Relaxed structures from a DFT study of one NH3 molecule in organosilicate glass (SiCOH) with one methyl group to three Si (modelled as Si30C10O55H30)

They can include metastable forms, forms that only their symmetry keeps from distorting, and reference structures, such as a clean host or a free molecule. Many lattices were held, and may come from another functional. Learned potentials proposed many of the starting structures, and made any amorphous part.

A cell of the film with one added NH3 (10 C, 33 H, 1 N, 55 O and 30 Si atoms), relaxed in r2SCAN+rVV10:
129
Lattice="11.9381 -0.1924 -0.2767 -0.1928 12.2302 -0.2485 -0.2786 -0.251 11.684" pbc="T T T"
Si 3.559 7.665 -0.192
C 9.136 9.722 -0.229
O 3.005 9.184 -0.069
O 5.827 3.11 0.047
O 1.287 11.147 -0.009
O 3.37 4.135 0.079
O 0.789 4.56 0.084
O 2.414 6.602 0.196
Si 7.435 10.213 0.242
H 11.717 1.329 0.288
Si 4.263 2.808 0.339
Si 2.2 5.068 0.715
O 10.36 5.097 0.704
H 9.781 9.757 0.651
O 7.768 4.712 0.81
O 4.832 7.415 0.753
H 1.426 2.015 0.944
O 7.42 11.64 1.046
C 0.58 1.425 1.302
O 6.816 9.103 1.258
Si 0.863 11.914 1.353
H 9.47 2.191 1.622
H 11.718 7.682 1.608
Si 9.143 4.63 1.678
O 11.572 10.864 1.722
O 4.147 2.462 1.942
Si 5.79 8.029 1.877
H 0.244 1.875 2.243
H 1.423 8.434 2.251
C 9.459 2.972 2.391
O 6.615 6.823 2.534
O 2.074 11.869 2.471
Si 6.867 -0.124 2.641
O 6.49 1.435 2.557
C 2.177 4.987 2.551
O 5.288 11.28 2.622
C 0.408 8.338 2.655
H 10.424 2.955 2.912
H 1.983 3.967 2.899
O 8.981 5.724 2.883
Si 11.674 9.766 2.921
H 3.136 5.318 2.968
H 1.39 5.631 2.955
O 4.863 8.711 3.022
Si 5.251 2.318 3.102
H 8.678 2.707 3.112
O 5.865 3.752 3.541
H 0.459 7.661 3.516
O 10.158 9.611 3.461
Si 7.77 6.515 3.607
Si 4.855 10.16 3.719
O 7.617 11.855 3.693
Si 2.098 11.414 4.032
O 8.321 7.882 4.245
O 3.386 10.467 4.288
O 0.724 10.615 4.344
O 4.605 1.652 4.431
Si 9.39 8.984 4.723
O 7.111 5.66 4.817
O 5.96 10.202 4.917
Si 6.254 4.315 5.007
N 0.129 2.879 5.122
Si 7.316 11.092 5.089
H 10.222 5.205 5.191
O 2.424 0.467 5.28
H 11.167 2.622 5.32
H 0.638 2.027 5.36
O 8.577 10.168 5.466
H 0.635 3.641 5.574
Si 3.736 1.296 5.746
O 10.477 8.343 5.712
O 7.189 3.203 5.778
O 4.872 4.614 5.814
C 10.137 5.53 6.234
O 0.706 7.09 6.446
O 7.268 -0.083 6.533
O 3.286 2.64 6.533
H 9.076 5.648 6.473
Si 11.049 7.09 6.55
O 4.633 0.373 6.728
O 2.391 5.077 6.842
Si 3.729 4.158 6.88
H 10.529 4.73 6.873
H 7.416 9.017 7.281
Si 7.393 3.069 7.389
Si 1.873 6.515 7.411
Si 6.054 0.387 7.504
O 3.168 7.497 7.453
O 6.377 1.917 7.934
O 6.985 4.529 7.949
O 8.877 2.75 7.958
O 10.951 7.512 8.125
O 5.592 6.684 8.287
C 7.627 9.363 8.296
H 2.209 9.696 8.345
H 8.495 10.025 8.252
O 4.386 4.314 8.364
O 5.802 11.638 8.531
Si 4.34 7.682 8.562
O 4.834 9.205 8.564
Si 5.739 5.144 8.764
H 1.208 11.069 8.815
O 1.212 6.421 8.905
H 7.906 8.478 8.877
Si 6.112 10.109 9.022
C 2.04 10.431 9.136
H 2.931 11.057 9.206
H 8.769 0.159 9.399
H 10.506 0.488 9.51
Si 9.148 2.548 9.58
Si -0.027 7.232 9.622
C 9.525 0.778 9.896
H 3.698 1.421 9.909
O 3.742 7.195 9.969
O 10.338 3.535 10.063
O 6.069 5.009 10.335
O 11.09 6.054 10.313
O 7.781 2.962 10.358
O 0.427 8.533 10.461
O 6.166 10.123 10.644
Si 1.554 9.688 10.748
H 9.299 10.13 10.702
H 9.485 0.547 10.966
H 2.434 0.882 11.024
C 3.489 1.154 10.952
Si 10.985 4.631 11.069
H 8.873 8.449 11.061
H 4.091 0.27 11.196
Si 6.728 3.822 11.237

A cell of the film with one added NH3 (10 C, 33 H, 1 N, 55 O and 30 Si atoms), relaxed in r2SCAN+rVV10:
129
Lattice="11.9381 -0.1924 -0.2767 -0.1928 12.2302 -0.2485 -0.2786 -0.251 11.684" pbc="T T T"
Si 3.571 7.638 -0.196
C 9.131 9.701 -0.213
O 3.03 9.16 -0.067
O 5.794 3.06 -0.031
O 1.301 11.096 0.022
O 3.344 4.114 0.053
H 0.194 1.539 0.206
O 0.758 4.558 0.157
O 2.409 6.585 0.174
Si 7.427 10.197 0.243
Si 4.236 2.784 0.317
Si 2.201 5.061 0.714
O 10.282 5.066 0.667
H 9.762 9.725 0.678
O 4.829 7.371 0.766
O 7.692 4.65 0.861
O 7.408 11.625 1.045
C 0.604 1.411 1.211
H 1.486 2.05 1.296
O 6.797 9.089 1.255
Si 0.86 11.905 1.346
H 11.75 7.719 1.543
H 11.807 1.584 1.656
H 9.441 2.164 1.669
Si 9.096 4.608 1.679
O 11.554 10.887 1.734
O 4.149 2.481 1.931
Si 5.778 8.014 1.883
H 1.443 8.467 2.238
C 9.442 2.962 2.42
O 6.473 1.425 2.549
O 2.05 11.892 2.486
Si 6.85 -0.134 2.635
C 2.249 5.008 2.554
O 6.609 6.827 2.564
C 0.42 8.356 2.616
O 5.273 11.27 2.616
H 10.418 2.966 2.918
H 2.096 3.989 2.922
H 3.219 5.356 2.928
O 8.964 5.709 2.879
Si 11.669 9.768 2.912
H 1.472 5.648 2.982
O 4.84 8.702 3.015
Si 5.238 2.313 3.102
H 8.684 2.709 3.168
H 0.456 7.658 3.461
O 10.159 9.583 3.458
O 5.869 3.735 3.557
Si 7.766 6.499 3.627
Si 4.838 10.151 3.713
O 7.601 11.85 3.687
Si 2.085 11.414 4.04
O 8.338 7.852 4.275
O 3.371 10.461 4.281
O 0.713 10.605 4.347
O 4.569 1.645 4.418
Si 9.395 8.973 4.731
O 7.115 5.638 4.833
O 5.949 10.189 4.907
Si 6.256 4.293 5.025
Si 7.302 11.081 5.08
H 10.171 5.243 5.19
O 2.408 0.451 5.304
O 8.569 10.161 5.45
O 10.484 8.365 5.743
Si 3.723 1.286 5.751
O 7.191 3.179 5.791
O 4.875 4.594 5.829
C 10.125 5.544 6.241
O 7.267 -0.1 6.532
H 9.073 5.662 6.52
O 0.708 7.09 6.456
O 3.287 2.623 6.552
Si 11.053 7.092 6.564
O 4.639 0.359 6.712
H 0.011 11.881 6.73
H 10.536 4.725 6.843
Si 3.728 4.142 6.895
O 2.4 5.069 6.852
H 10.552 -0.301 6.957
H 11.029 10.492 7.06
N 11.192 11.498 7.112
H 7.45 9.03 7.279
Si 7.399 3.044 7.403
Si 1.876 6.501 7.417
Si 6.051 0.372 7.503
O 3.168 7.488 7.46
O 6.375 1.897 7.945
O 8.876 2.712 7.975
O 6.993 4.506 7.961
O 10.961 7.511 8.141
O 5.601 6.664 8.278
C 7.648 9.374 8.297
H 2.177 9.68 8.348
H 8.501 10.057 8.266
O 4.391 4.296 8.377
O 5.794 11.621 8.527
Si 4.35 7.664 8.558
O 4.849 9.184 8.554
Si 5.745 5.127 8.77
O 1.214 6.401 8.91
H 7.942 8.492 8.875
H 1.218 11.076 8.86
Si 6.118 10.096 9.017
C 2.044 10.412 9.149
H 2.955 11.011 9.207
H 10.401 0.385 9.442
H 8.651 0.158 9.601
Si 9.16 2.517 9.596
Si -0.02 7.212 9.635
H 3.64 1.33 9.931
C 9.504 0.753 9.952
O 3.765 7.172 9.97
O 10.369 3.5 10.052
O 6.077 5.003 10.343
O 11.09 6.03 10.318
O 7.808 2.976 10.381
O 0.443 8.502 10.483
O 6.168 10.107 10.639
H 9.308 10.114 10.731
Si 1.571 9.66 10.755
H 9.6 0.578 11.029
C 3.414 1.113 10.981
H 2.347 0.895 11.053
Si 10.967 4.607 11.071
H 8.869 8.43 11.071
Si 6.708 3.794 11.235
H 3.972 0.212 11.261

A cell of the film with one added NH3 (10 C, 33 H, 1 N, 55 O and 30 Si atoms), relaxed in r2SCAN+rVV10:
129
Lattice="11.9381 -0.1924 -0.2767 -0.1928 12.2302 -0.2485 -0.2786 -0.251 11.684" pbc="T T T"
Si 3.567 7.682 -0.181
C 9.142 9.723 -0.198
O 3.016 9.202 -0.068
O 1.308 11.17 0.001
O 5.845 3.135 0.07
O 3.396 4.172 0.097
O 0.807 4.569 0.076
H 11.827 1.361 0.21
O 2.411 6.627 0.2
Si 7.443 10.22 0.272
Si 4.278 2.836 0.355
Si 2.208 5.091 0.716
O 10.387 5.111 0.718
H 9.786 9.754 0.684
O 7.786 4.757 0.801
O 4.824 7.428 0.784
O 7.439 11.643 1.086
H 1.441 2.056 1.161
C 0.566 1.425 1.334
O 6.816 9.109 1.28
Si 0.869 11.918 1.37
H 9.434 2.215 1.607
Si 9.153 4.659 1.675
H 11.676 7.648 1.688
O 11.59 10.836 1.721
Si 5.792 8.035 1.903
O 4.156 2.483 1.956
H 0.072 1.78 2.245
H 1.39 8.392 2.301
C 9.434 2.991 2.381
O 2.075 11.883 2.491
O 6.49 1.44 2.578
C 2.17 5.01 2.553
O 6.618 6.826 2.552
O 5.296 11.282 2.648
Si 6.869 -0.118 2.67
C 0.379 8.315 2.717
H 10.394 2.936 2.903
H 2.03 3.979 2.894
O 8.997 5.748 2.885
Si 11.676 9.768 2.945
H 3.108 5.383 2.981
H 1.352 5.616 2.953
Si 5.254 2.329 3.121
H 8.646 2.737 3.097
O 4.876 8.714 3.058
O 10.154 9.664 3.489
O 5.879 3.761 3.554
Si 7.783 6.527 3.618
H 0.433 7.661 3.595
Si 4.855 10.167 3.748
O 7.619 11.869 3.728
H 10.257 0.257 4.124
Si 2.099 11.431 4.053
O 8.332 7.9 4.246
O 3.382 10.471 4.302
O 4.601 1.666 4.446
O 0.727 10.623 4.364
N 10.983 0.857 4.518
Si 9.392 9.004 4.741
O 7.139 5.664 4.828
Si 6.269 4.326 5.02
O 5.954 10.22 4.95
H 11.536 0.273 5.143
H 10.498 1.534 5.107
Si 7.311 11.104 5.126
H 10.234 5.244 5.177
O 2.432 0.47 5.311
O 8.57 10.175 5.495
O 10.486 8.362 5.72
Si 3.733 1.313 5.766
O 7.197 3.208 5.792
O 4.887 4.633 5.822
C 10.168 5.544 6.228
O 3.295 2.663 6.549
H 9.11 5.642 6.492
O 0.725 7.131 6.459
O 7.271 -0.07 6.569
Si 11.066 7.109 6.557
O 4.638 0.396 6.75
H 10.586 4.734 6.837
Si 3.738 4.182 6.887
O 2.415 5.116 6.852
H 7.428 9.049 7.317
Si 7.402 3.084 7.404
Si 1.891 6.546 7.422
Si 6.054 0.409 7.533
O 3.181 7.535 7.474
O 6.383 1.939 7.958
O 8.885 2.76 7.97
O 7.001 4.549 7.955
O 10.956 7.525 8.133
O 5.606 6.705 8.29
C 7.639 9.397 8.332
H 2.218 9.72 8.35
H 8.507 10.06 8.287
O 4.4 4.333 8.37
Si 4.356 7.704 8.579
O 4.848 9.227 8.594
O 5.802 11.666 8.565
Si 5.751 5.164 8.766
H 1.21 11.088 8.82
O 1.226 6.449 8.914
H 7.918 8.512 8.912
Si 6.12 10.138 9.055
C 2.047 10.455 9.14
H 2.935 11.088 9.206
H 8.767 0.179 9.448
H 10.509 0.5 9.508
Si 9.157 2.565 9.592
Si -0.016 7.255 9.63
C 9.539 0.798 9.919
H 3.68 1.456 9.924
O 3.769 7.204 9.988
O 10.344 3.561 10.068
O 6.077 5.027 10.338
O 11.107 6.076 10.326
O 7.79 2.978 10.37
O 0.433 8.562 10.464
O 6.175 10.148 10.677
H 9.31 10.133 10.737
Si 1.565 9.712 10.752
H 9.529 0.579 10.992
C 3.483 1.191 10.97
H 2.425 0.937 11.059
Si 11.001 4.649 11.072
H 8.879 8.451 11.089
H 4.074 0.298 11.206
Si 6.738 3.847 11.242

A cell of the film with one added NH3 (10 C, 33 H, 1 N, 55 O and 30 Si atoms), relaxed in r2SCAN+rVV10:
129
Lattice="11.9381 -0.1924 -0.2767 -0.1928 12.2302 -0.2485 -0.2786 -0.251 11.684" pbc="T T T"
H 8.698 8.307 -0.355
H 10.412 -0.167 -0.12
O 3.428 4.121 -0.09
O 0.781 4.369 -0.094
Si 3.443 7.554 -0.143
O 2.909 9.08 -0.115
O 2.243 6.492 0.009
O 1.307 11.114 0.009
H 8.959 0.539 0.102
Si 4.282 2.752 0.119
C 8.849 9.306 0.072
Si 7.226 10.138 0.305
N 9.9 0.47 0.485
Si 2.169 4.946 0.536
H 0.394 1.711 0.581
O 10.379 4.885 0.612
O 7.83 4.319 0.752
O 6.217 9.101 1.023
H 9.328 9.177 1.049
O 4.416 7.234 1.099
O 7.308 11.457 1.256
H 9.803 -0.029 1.368
Si 0.988 11.842 1.423
C 0.923 1.413 1.486
H 1.898 1.904 1.52
Si 9.184 4.49 1.642
H 11.727 7.703 1.572
O 4.212 2.42 1.726
O 11.624 10.866 1.758
Si 5.558 7.972 1.946
H 9.846 2.166 1.972
H 0.337 1.78 2.337
H 1.429 8.407 2.286
C 2.149 4.89 2.377
O 6.648 6.886 2.385
O 2.181 11.626 2.542
O 6.448 1.364 2.624
C 9.609 3.009 2.629
Si 6.588 12.034 2.564
O 8.953 5.734 2.683
C 0.4 8.318 2.655
H 2.06 3.866 2.751
H 3.068 5.325 2.784
H 1.301 5.468 2.759
Si 11.686 9.75 2.946
O 5.209 11.235 2.882
Si 5.199 2.327 2.987
H 8.787 2.722 3.293
H 10.486 3.219 3.252
O 4.891 8.629 3.268
O 5.798 3.778 3.392
Si 7.779 6.514 3.466
H 0.415 7.611 3.492
O 10.158 9.618 3.459
O 7.584 11.821 3.825
Si 4.841 10.078 3.965
Si 2.117 11.307 4.141
O 8.362 7.845 4.159
O 4.402 1.778 4.277
O 0.707 10.559 4.415
O 3.363 10.345 4.535
O 7.098 5.647 4.655
Si 9.416 8.93 4.709
Si 6.206 4.325 4.862
H 10.421 5.247 4.974
O 5.981 10.145 5.127
Si 7.351 11.031 5.218
O 2.422 0.431 5.293
O 8.612 10.081 5.509
O 7.12 3.179 5.607
Si 3.713 1.338 5.665
O 4.853 4.634 5.716
O 10.519 8.275 5.668
C 10.31 5.456 6.043
H 9.239 5.503 6.271
O 4.745 0.422 6.515
O 3.316 2.65 6.535
Si 11.124 7.034 6.506
O 0.81 7.155 6.495
H 10.729 4.611 6.6
O 7.371 -0.122 6.652
Si 3.769 4.177 6.85
O 2.439 5.102 6.878
Si 7.388 3.094 7.21
H 7.415 9.025 7.349
Si 6.065 0.43 7.449
Si 1.941 6.531 7.477
O 3.254 7.476 7.616
O 8.883 2.783 7.719
O 7.035 4.577 7.746
O 6.379 1.972 7.838
O 10.914 7.377 8.09
H 10.419 0.664 8.239
H 8.461 10.162 8.211
O 4.485 4.343 8.308
C 7.617 9.478 8.322
H 2.136 9.636 8.327
O 5.709 6.707 8.373
O 5.655 11.695 8.47
Si 5.865 5.13 8.705
Si 4.435 7.656 8.715
O 4.857 9.2 8.739
H 1.161 11.032 8.789
O 1.236 6.438 8.949
H 7.931 8.661 8.981
Si 6.093 10.222 9.029
C 1.987 10.384 9.11
C 10.012 0.805 9.246
H 2.889 10.996 9.162
Si 9.271 2.489 9.299
H 9.268 0.019 9.409
Si -0.059 7.2 9.622
H 3.52 1.358 9.726
O 10.332 3.596 9.815
H 10.82 0.686 9.969
O 3.942 7.104 10.146
O 7.918 2.675 10.208
O 6.321 4.849 10.226
O 11.108 6.03 10.357
O 0.309 8.56 10.418
O 6.257 10.409 10.625
Si 1.493 9.651 10.723
C 3.348 1.128 10.784
H 2.28 0.951 10.923
H 3.89 0.205 11.016
Si 10.988 4.534 10.953
Si 6.861 3.562 11.075
H 9.267 9.597 11.112
O 5.57 2.674 11.426

A cell of the film with one added NH3 (10 C, 33 H, 1 N, 55 O and 30 Si atoms), relaxed in r2SCAN+rVV10:
129
Lattice="11.9381 -0.1924 -0.2767 -0.1928 12.2302 -0.2485 -0.2786 -0.251 11.684" pbc="T T T"
Si 3.546 7.618 -0.061
C 9.1 9.715 -0.085
O 5.776 3.046 0.124
O 3.003 9.139 0.059
O 3.325 4.094 0.19
O 1.276 11.073 0.169
H 0.193 1.513 0.316
O 0.738 4.534 0.272
O 2.39 6.564 0.324
Si 4.214 2.761 0.447
Si 7.392 10.195 0.369
Si 2.175 5.034 0.848
O 10.273 5.026 0.822
H 9.734 9.75 0.803
O 4.812 7.361 0.894
O 7.676 4.645 0.984
O 7.362 11.627 1.166
C 0.578 1.393 1.331
H 1.459 2.032 1.433
O 6.771 9.088 1.387
Si 0.828 11.889 1.486
H 11.692 7.714 1.642
H 11.763 1.572 1.755
H 9.395 2.138 1.807
Si 9.069 4.584 1.82
O 11.517 10.878 1.873
Si 5.756 8.007 2.013
O 4.106 2.44 2.057
H 1.391 8.446 2.333
C 9.396 2.935 2.56
O 2.011 11.88 2.633
O 6.438 1.415 2.701
C 2.204 4.965 2.687
O 6.595 6.827 2.695
C 0.37 8.336 2.717
Si 6.815 -0.145 2.766
O 5.237 11.261 2.751
H 2.033 3.946 3.048
O 8.935 5.684 3.021
Si 11.631 9.743 3.038
H 10.369 2.931 3.064
H 3.175 5.298 3.072
H 1.432 5.614 3.112
O 4.813 8.691 3.143
Si 5.189 2.291 3.236
H 8.632 2.684 3.302
H 0.406 7.626 3.551
O 10.124 9.556 3.591
O 5.803 3.722 3.686
Si 7.738 6.481 3.766
Si 4.807 10.138 3.845
O 7.575 11.825 3.809
Si 2.046 11.388 4.182
O 8.323 7.819 4.434
O 3.341 10.445 4.418
O 4.513 1.625 4.55
O 0.682 10.563 4.478
Si 9.368 8.956 4.875
O 7.063 5.619 4.959
O 5.921 10.173 5.036
Si 6.203 4.276 5.153
Si 7.275 11.066 5.207
H 10.122 5.255 5.33
O 2.363 0.421 5.455
O 8.541 10.15 5.585
Si 3.678 1.264 5.888
O 7.142 3.162 5.918
O 10.468 8.377 5.892
O 4.824 4.576 5.964
C 10.065 5.559 6.38
H 9.011 5.687 6.646
O 0.664 7.07 6.608
O 7.234 -0.106 6.651
O 3.241 2.603 6.688
Si 11.012 7.093 6.715
H 11.372 10.775 6.651
O 4.603 0.343 6.846
H 10.528 -0.205 6.985
Si 3.682 4.122 7.034
H 10.46 4.737 6.989
O 2.352 5.046 7
N 11.26 11.714 7.034
H 0.187 0.256 7.055
H 7.402 8.986 7.411
Si 7.359 3.029 7.529
Si 6.019 0.354 7.629
Si 1.831 6.48 7.566
O 3.125 7.464 7.601
O 6.342 1.877 8.077
O 8.84 2.701 8.098
O 6.954 4.487 8.091
O 10.92 7.497 8.294
O 5.561 6.641 8.405
C 7.606 9.339 8.425
H 8.464 10.015 8.382
O 4.351 4.272 8.514
H 2.133 9.64 8.486
O 5.766 11.596 8.647
Si 4.311 7.641 8.692
O 4.806 9.162 8.69
Si 5.706 5.106 8.901
H 7.897 8.46 9.01
H 1.126 11.009 8.97
O 1.173 6.383 9.061
Si 6.081 10.071 9.144
C 1.974 10.38 9.275
H 2.865 11.01 9.322
H 10.36 0.368 9.525
H 8.613 0.144 9.728
Si 9.126 2.502 9.719
Si -0.062 7.194 9.786
H 3.616 1.34 10.041
C 9.476 0.735 10.059
O 3.734 7.14 10.105
O 10.334 3.482 10.184
O 7.775 2.954 10.509
O 6.039 4.98 10.473
O 11.047 6.011 10.467
O 0.401 8.476 10.644
O 6.131 10.09 10.766
Si 1.531 9.636 10.894
H 9.268 10.131 10.856
H 9.601 0.556 11.132
C 3.404 1.1 11.09
H 2.342 0.865 11.17
Si 10.939 4.581 11.209
H 8.85 8.444 11.2
H 3.98 0.204 11.349
Si 6.682 3.779 11.368

A cell of the film with one added NH3 (10 C, 33 H, 1 N, 55 O and 30 Si atoms), relaxed in r2SCAN+rVV10:
129
Lattice="12.0068 0.1741 -0.2064 0.1736 11.9403 -0.0098 -0.2065 -0.0116 12.2432" pbc="T T T"
H 2.755 0.591 0.047
O 8.809 1.902 0.021
C 11.235 0.426 0.124
H 2.834 9.205 0.074
O 6.767 3.566 0.235
H 11.808 1.34 0.301
O 8.718 8.598 0.253
O 8.834 11.211 0.29
Si 8.351 3.396 0.441
Si 3.151 5.017 0.417
O 6.518 10.081 0.463
H 11.918 11.535 0.613
Si 9.504 0.597 0.694
Si 8.067 9.932 0.904
Si 5.057 9.604 0.973
O 2.505 3.865 1.349
O 3.54 6.281 1.341
O 5.312 8.173 1.708
O 8.73 3.705 1.968
H 1.609 0.886 2.091
O 4.541 10.66 2.107
O 4.356 2.192 2.177
O 9.401 0.759 2.313
Si 4.552 6.94 2.401
O 8.238 9.852 2.514
Si 2.929 2.898 2.586
O 6.809 1.292 2.779
C 1.629 1.632 2.891
O 5.649 5.853 2.871
H 0.627 2.066 2.974
H 11.509 9.09 3.028
Si 8.287 1.066 3.442
Si 5.355 1.723 3.373
H 11.334 4.106 3.381
Si 8.902 3.871 3.571
H 10.539 5.669 3.582
H 0.489 10.351 3.576
O 3.696 7.483 3.672
Si 4.791 10.816 3.7
H 1.849 1.113 3.831
C 11.741 9.846 3.785
O 3.175 3.776 3.944
C 10.536 4.626 3.92
Si 7.806 10.227 4.027
H 10.836 10.431 3.97
O 4.647 0.433 4.088
O 6.194 10.133 4.146
O 8.742 2.385 4.245
O 7.705 4.764 4.155
Si 6.406 5.675 4.3
O 8.355 11.709 4.403
O 5.468 2.886 4.459
O 3.601 10.046 4.485
O 6.946 7.125 4.76
H 11.155 2.132 4.881
Si 3.38 8.492 4.895
H 11.883 0.527 5.048
H 10.774 4.621 4.987
O 8.442 9.215 5.112
Si 4.285 3.875 5.189
H 2.519 5.783 5.285
O 1.843 8.265 5.313
O 5.306 5.164 5.369
Si 0.359 8.899 5.532
C 11.298 1.295 5.564
H 10.315 0.875 5.793
O 11.452 7.806 5.781
Si 7.798 7.924 5.857
N 2.846 5.115 5.985
O 4.308 8.109 6.148
H 2.035 4.566 6.279
O 9.012 7.057 6.477
O 4.104 2.98 6.557
O 0.424 10.015 6.72
H 3.18 5.652 6.787
O 1.642 2.218 6.924
Si 10.565 7.081 6.912
O 6.796 8.352 7.045
O 3.601 0.429 7.146
O 11.062 5.541 7.105
Si 0.166 1.62 7.291
Si 3.183 1.986 7.391
Si 5.226 8.514 7.425
O 5.011 10.088 7.781
O 11.392 2.99 7.885
Si 0.889 10.639 8.137
O 0.357 0.284 8.237
Si 3.916 11.171 8.225
O 10.722 7.901 8.3
O 2.479 10.42 8.343
Si 11.22 4.517 8.366
H 4.831 6.357 8.47
C 4.73 7.397 8.797
H 8.053 9.204 8.79
H 5.434 4.18 8.924
O 3.304 2.286 8.983
H 3.682 7.572 9.068
O 9.911 4.681 9.317
O 0.141 9.839 9.328
H 7.007 3.573 9.434
O 0.519 4.831 9.424
Si 11.519 8.59 9.538
O 4.33 11.84 9.646
C 6.165 4.207 9.738
H 5.342 7.509 9.696
H 6.54 5.229 9.844
C 7.844 9.383 9.844
H 6.777 9.215 10.014
H 8.034 10.441 10.059
O 0.678 7.381 10.213
Si 3.687 1.348 10.278
O 8.808 6.763 10.594
Si 0.567 5.833 10.713
O 10.47 8.821 10.737
Si 9.686 5.415 10.758
H 1.453 0.536 10.892
Si 8.908 8.359 10.928
O 4.916 2.037 11.069
H 3.869 8.619 11.205
H 11.04 0.211 11.29
Si 5.444 3.562 11.303
O 11.174 5.802 11.314
H 3.508 10.347 11.293
C 2.243 1.112 11.383
O 1.825 5.499 11.619
H 1.82 2.075 11.689
O 8.949 4.422 11.755
O 4.206 4.483 11.82
C 3.605 9.435 11.884

A cell of the film with one added NH3 (10 C, 33 H, 1 N, 55 O and 30 Si atoms), relaxed in r2SCAN+rVV10:
129
Lattice="12.0068 0.1741 -0.2064 0.1736 11.9403 -0.0098 -0.2065 -0.0116 12.2432" pbc="T T T"
H 2.874 0.501 0.026
O 8.942 1.92 0.026
C 11.302 0.334 0.184
O 6.794 3.461 0.216
O 8.842 8.628 0.235
O 8.833 11.244 0.3
H 11.909 1.223 0.378
Si 8.381 3.378 0.443
O 6.576 9.989 0.403
Si 3.14 4.952 0.454
H 1.637 7.804 0.626
Si 9.568 0.585 0.712
H 11.938 11.42 0.683
H 0.135 8.383 0.895
Si 5.091 9.567 0.898
Si 8.116 9.923 0.883
O 3.548 6.276 1.276
N 1.079 8.347 1.283
O 2.492 3.892 1.492
O 5.295 8.156 1.687
O 8.715 3.688 1.98
O 4.606 10.655 2.016
H 1.029 7.782 2.131
O 9.441 0.749 2.332
H 1.684 0.914 2.272
O 4.397 2.273 2.278
Si 4.518 6.935 2.376
O 8.259 9.829 2.496
O 6.83 1.24 2.739
Si 2.962 2.948 2.722
O 5.621 5.861 2.88
C 1.692 1.668 3.067
H 0.686 2.091 3.142
H 11.136 9.071 3.13
Si 8.302 1.032 3.437
Si 5.392 1.622 3.378
H 11.291 4.139 3.397
H 0.336 10.188 3.435
Si 8.869 3.851 3.582
H 10.469 5.678 3.643
O 3.629 7.445 3.624
Si 4.788 10.736 3.621
C 11.576 9.822 3.794
O 4.64 0.347 4.031
H 1.917 1.158 4.01
C 10.485 4.628 3.954
Si 7.802 10.189 4.006
O 3.285 3.833 4.076
O 7.64 4.718 4.147
O 6.19 10.067 4.098
H 10.788 10.53 4.065
O 8.706 2.362 4.25
Si 6.385 5.686 4.3
O 3.567 9.997 4.367
O 8.335 11.677 4.391
O 5.567 2.655 4.612
O 6.946 7.101 4.797
Si 3.312 8.461 4.839
H 11.096 2.103 4.875
H 11.856 0.513 5.037
H 10.734 4.6 5.017
O 8.437 9.19 5.102
Si 4.482 3.725 5.181
O 1.775 8.299 5.259
O 5.294 5.112 5.366
Si 0.279 8.877 5.507
C 11.245 1.262 5.551
H 10.269 0.815 5.762
O 11.409 7.76 5.768
Si 7.781 7.931 5.891
O 4.279 8.134 6.079
O 3.91 3.27 6.615
O 8.981 7.089 6.562
O 0.326 9.988 6.704
O 1.542 2.212 6.949
Si 10.555 7.059 6.934
O 3.66 0.641 7.049
O 6.75 8.384 7.038
O 10.992 5.503 7.119
Si 0.077 1.592 7.297
Si 5.171 8.619 7.346
Si 3.087 2.13 7.401
O 5.018 10.234 7.544
O 11.28 2.942 7.892
Si 3.931 11.302 8.04
O 2.497 10.543 8.102
Si 0.884 10.634 8.074
O 0.259 0.25 8.237
O 10.803 7.873 8.313
Si 11.164 4.475 8.369
H 4.634 6.584 8.536
C 4.618 7.646 8.799
H 8.23 9.247 8.755
O 3.226 2.347 9.001
H 5.342 4.367 9.005
H 3.587 7.909 9.06
O 9.871 4.653 9.343
O 0.317 9.762 9.318
H 6.966 3.792 9.397
O 0.479 4.756 9.42
Si 11.636 8.542 9.535
O 4.318 11.879 9.509
H 5.247 7.787 9.682
C 6.105 4.346 9.79
C 7.986 9.426 9.804
H 6.916 9.247 9.935
H 6.431 5.373 9.986
H 8.165 10.483 10.026
Si 3.693 1.351 10.226
O 0.753 7.296 10.23
O 8.861 6.796 10.577
Si 0.575 5.746 10.71
O 10.594 8.811 10.739
Si 9.684 5.419 10.768
H 1.5 0.511 10.932
Si 9.016 8.387 10.907
O 4.972 2.012 10.96
H 3.896 10.141 10.971
Si 5.456 3.529 11.303
O 11.181 5.768 11.321
H 11.3 12.062 11.341
C 2.317 1.065 11.404
H 3.636 8.433 11.37
O 1.814 5.354 11.624
H 1.915 2.015 11.771
O 8.912 4.476 11.787
C 3.666 9.446 11.782
O 4.191 4.346 11.911
H 2.669 9.674 12.173
